Relaxed surfaces of BaSi (Cmcm)

Miller indices refer to the conventional cell with roughly a = 5.0 Å, b = 11.9 Å, c = 4.1 Å. A slab's termination, or an adsorbate's site, needn't be the most stable one. Unless it was free, the lattice is the bulk crystal's, which may come from another functional.

A (010) slab with Ba4 beyond the crystal's formula (Ba12Si8), relaxed in r2SCAN+rVV10:
20
Lattice="4.1225 0 0 0 10.0859 0 0 0 31.1221" pbc="T T F"
Ba 3.092 0.166 7.893
Ba 3.092 4.877 7.893
Si 1.031 2.521 8.943
Si 3.092 2.521 10.305
Ba 1.031 0.033 11.325
Ba 1.031 5.01 11.325
Ba 3.092 2.521 13.883
Ba 3.092 7.564 13.924
Si 1.031 5.048 14.857
Si 1.031 10.081 14.857
Si 3.092 0.005 16.266
Si 3.092 5.038 16.266
Ba 1.031 2.521 17.198
Ba 1.031 7.564 17.239
Ba 3.092 5.076 19.797
Ba 3.092 10.053 19.797
Si 1.031 7.564 20.818
Si 3.092 7.564 22.179
Ba 1.031 5.209 23.23
Ba 1.031 9.92 23.23
